Relaxed structures: Fm-3m K2Se(110) on I4mm BaSrTi2O6(100) [perovskite (110)]

1 cell of K2Se(110) on 1 of BaSrTi2O6(100), with [1-10] along [010]; the film is strained by +3.8% and +3.3% in the plane and −2.5% along its normal. The learned potential PET-MAD placed the film on the substrate, for up to three pairs of terminations. DFT then relaxed up to 6 Å on each side of the interface, with the rest of the substrate held and the rest of the film rigid, and the same atoms of each slab alone.

The interface (7 Ba, 14 K, 42 O, 7 Se, 7 Sr and 14 Ti atoms), relaxed in r2SCAN+rVV10:
91
Lattice="5.5771 0 0 0 7.928 0 0 0 50.4" pbc="T T F"
O 1.207 2.054 7.092
O 4.337 5.779 7.091
Ba 5.574 7.88 8.014
O 2.77 7.865 8.136
Ti 2.512 1.963 8.252
O 2.804 3.895 8.251
Sr 5.548 3.917 8.263
Ti 3.041 5.895 8.26
O 1.213 5.858 9.446
O 4.341 1.905 9.466
O 1.497 1.866 9.741
O 4.062 5.955 9.747
Ti 5.515 1.982 10.976
Ba 2.774 3.931 11.017
O 5.566 3.871 10.973
Ti 0.052 5.98 10.973
O 0.016 7.843 10.984
Sr 2.796 7.917 11.008
O 1.398 1.908 12.379
O 4.179 1.908 12.379
O 1.391 5.872 12.386
O 4.186 5.872 12.386
Ti 2.788 1.984 13.777
O 2.788 3.88 13.777
Sr 0 3.954 13.777
Ti 2.788 5.948 13.777
O 2.788 7.844 13.777
Ba 0 7.895 13.777
O 1.398 1.908 15.175
O 4.179 1.908 15.175
O 1.391 5.872 15.168
O 4.186 5.872 15.168
Ti 0 1.984 16.565
O 0 3.88 16.565
Ba 2.788 3.931 16.565
Ti 0 5.948 16.565
O 0 7.844 16.565
Sr 2.788 7.918 16.565
O 1.398 1.908 17.956
O 4.179 1.908 17.956
O 1.391 5.872 17.963
O 4.186 5.872 17.963
Ti 2.788 1.984 19.354
O 2.788 3.88 19.354
Sr 0 3.954 19.354
Ti 2.788 5.948 19.354
O 2.788 7.844 19.354
Ba 0 7.895 19.354
O 4.206 1.926 20.698
O 1.375 5.86 20.696
O 1.431 1.887 20.791
O 4.162 5.889 20.813
Sr 2.797 0.019 22.103
O 0.031 3.874 22.148
Ba 2.814 3.911 22.114
Ti 0.039 1.984 22.155
Ti 5.537 5.968 22.156
O 5.571 7.841 22.152
O 4.091 1.866 23.385
O 1.562 5.977 23.366
O 1.264 1.913 23.643
O 4.443 5.829 23.73
Ti 2.639 5.913 24.804
Ti 3.012 1.96 24.907
Sr 0.162 3.848 24.93
O 2.845 3.923 24.862
O 2.92 7.84 24.962
Ba 0.12 7.925 25.068
O 4.288 2.075 26.059
O 1.439 5.791 26.109
Se 1.23 1.943 27.648
K 3.435 4.085 27.643
K 3.773 0.241 27.898
K 0.936 3.976 30.225
Se 3.787 5.942 30.3
K 1.012 7.83 30.268
K 3.758 0.015 32.882
Se 0.967 1.968 32.883
K 3.756 3.921 32.882
K 0.969 3.979 35.513
Se 3.756 5.932 35.514
K 0.967 7.885 35.512
K 3.758 0.015 38.144
Se 0.967 1.968 38.145
K 3.756 3.921 38.143
K 0.965 4.01 40.714
K 0.964 7.858 40.711
Se 3.749 5.934 40.841
Se 0.959 1.97 43.189
K 3.752 0.201 43.327
K 3.75 3.744 43.329

The strained slab of Fm-3m K2Se(110) alone (14 K and 7 Se atoms), relaxed in r2SCAN+rVV10:
21
Lattice="5.5771 0 0 0 7.928 0 0 0 28.8" pbc="T T F"
K 3.767 0.185 6.587
K 3.763 3.73 6.583
Se 0.975 1.954 6.724
Se 3.76 5.919 9.073
K 0.978 3.994 9.2
K 0.977 7.843 9.202
K 3.767 0 11.77
Se 0.977 1.952 11.771
K 3.765 3.905 11.769
K 0.979 3.964 14.401
Se 3.766 5.916 14.402
K 0.977 7.869 14.4
K 3.767 0 17.032
Se 0.977 1.952 17.033
K 3.765 3.905 17.031
K 0.975 3.994 19.601
K 0.974 7.842 19.599
Se 3.759 5.918 19.729
Se 0.969 1.954 22.077
K 3.761 0.185 22.214
K 3.76 3.728 22.217
